Relaxed crystal structures

Mg2CoWO6 (R3), relaxed in r2SCAN+U:
{"group": "R3", "cell": {"a": 5.151, "c": 13.824}, "sites": [["W", "3a", 0, 0, 0.155], ["Mg", "3a", 0, 0, 0.3605], ["Mg", "3a", 0, 0, 0.6512], ["Co", "3a", 0, 0, 0.8714], ["O", "9b", 0.2818, -0.0154, 0.25], ["O", "9b", 0.6631, 0.9674, 0.7549]]}

SrCo(TeO3)2 (P21/c), relaxed in r2SCAN+U:
{"group": "P2_1/c", "cell": {"a": 8.576, "b": 5.341, "c": 6.418, "beta": 90.84}, "sites": [["Sr", "2a", 0, 0, 0], ["Co", "2b", 0.5, 0, 0], ["Te", "4e", 0.2873, 0.0122, 0.5049], ["O", "4e", 0.1126, 0.1011, 0.3391], ["O", "4e", 0.2865, 0.6645, 0.4456], ["O", "4e", 0.4438, 0.1401, 0.3235]]}

NiCo(TeO3)2 (P3), relaxed in r2SCAN+U:
{"group": "P3", "cell": {"a": 5.581, "c": 5.349}, "sites": [["Co", "1a", 0, 0, 0.074], ["Ni", "1a", 0, 0, 0.572], ["Te", "1b", "1/3", "2/3", 0.9947], ["Te", "1c", "2/3", "1/3", 0.5047], ["O", "3d", 0.2031, 0.3287, 0.826], ["O", "3d", 0.7976, 0.6708, 0.3332]]}

CoMn(TeO3)2 (Cm), relaxed in r2SCAN+U:
{"group": "Cm", "cell": {"a": 9.831, "b": 5.676, "c": 5.548, "beta": 90.67}, "sites": [["Co", "2a", 0, 0, 0], ["Mn", "2a", 0.0006, 0, 0.505], ["Te", "2a", 0.3351, 0, 0.9267], ["Te", "2a", 0.6671, 0, 0.406], ["O", "2a", 0.1672, 0, 0.7621], ["O", "2a", 0.834, 0, 0.2478], ["O", "4b", 0.0816, 0.2479, 0.2474], ["O", "4b", 0.419, 0.2507, 0.7639]]}

NiCo(TeO3)2 (P21), relaxed in r2SCAN+U:
{"group": "P2_1", "cell": {"a": 5.585, "b": 5.387, "c": 9.686, "beta": 89.97}, "sites": [["Co", "2a", 0.0003, 0.074, 0.0011], ["Ni", "2a", 0.5003, 0.072, 0.4997], ["Te", "2a", 0.0004, 0.9969, 0.335], ["Te", "2a", 0.4979, 0.9975, 0.831], ["O", "2a", 0.0213, 0.8283, 0.1655], ["O", "2a", 0.7356, 0.8282, 0.9297], ["O", "2a", 0.2306, 0.8298, 0.9034], ["O", "2a", 0.5229, 0.8294, 0.6617], ["O", "2a", 0.2448, 0.8293, 0.4301], ["O", "2a", 0.7339, 0.8294, 0.408]]}

PbCo(TeO3)2 (P21/c), relaxed in r2SCAN+U:
{"group": "P2_1/c", "cell": {"a": 8.682, "b": 5.348, "c": 6.401, "beta": 90.43}, "sites": [["Pb", "2a", 0, 0, 0], ["Co", "2b", 0.5, 0, 0], ["Te", "4e", 0.2889, 0.0118, 0.507], ["O", "4e", 0.1155, 0.0984, 0.3411], ["O", "4e", 0.2911, 0.6655, 0.4449], ["O", "4e", 0.4429, 0.1422, 0.3243]]}

CaCo(TeO3)2 (P21/c), relaxed in PBE+U:
{"group": "P2_1/c", "cell": {"a": 8.185, "b": 5.461, "c": 6.297, "beta": 91.6}, "sites": [["Ca", "2a", 0, 0, 0], ["Co", "2b", 0.5, 0, 0], ["Te", "4e", 0.2753, 0.0136, 0.5054], ["O", "4e", 0.096, 0.1304, 0.3304], ["O", "4e", 0.2699, 0.6696, 0.4383], ["O", "4e", 0.4423, 0.1404, 0.3191]]}

SrCo(TeO3)2 (P21), relaxed in r2SCAN+U:
{"group": "P2_1", "cell": {"a": 6.685, "b": 5.314, "c": 8.482, "beta": 92.78}, "sites": [["Sr", "2a", 0.2419, 0.01, 0.0052], ["Co", "2a", 0.2091, 1.008, 0.5083], ["Te", "2a", 0.243, 0.49, 0.7277], ["Te", "2a", 0.2589, 0.5131, 0.2952], ["O", "2a", 0.0723, 0.6542, 0.438], ["O", "2a", 0.1031, 0.5916, 0.1084], ["O", "2a", 0.1919, 0.1668, 0.2893], ["O", "2a", 0.3076, 0.8369, 0.717], ["O", "2a", 0.3796, 0.3443, 0.5595], ["O", "2a", 0.4256, 0.3902, 0.8904]]}

BaCo(TeO3)2 (P21), relaxed in r2SCAN+U:
{"group": "P2_1", "cell": {"a": 7.031, "b": 5.276, "c": 8.958, "beta": 93.96}, "sites": [["Ba", "2a", 0.2384, 0.01, 0.0123], ["Co", "2a", 0.191, 0.9979, 0.5139], ["Te", "2a", 0.2398, 0.4854, 0.7259], ["Te", "2a", 0.2547, 0.4954, 0.3116], ["O", "2a", 0.0692, 0.6443, 0.4333], ["O", "2a", 0.1191, 0.5475, 0.1227], ["O", "2a", 0.192, 0.147, 0.3085], ["O", "2a", 0.2978, 0.8324, 0.7064], ["O", "2a", 0.356, 0.3324, 0.5658], ["O", "2a", 0.4219, 0.4073, 0.8807]]}
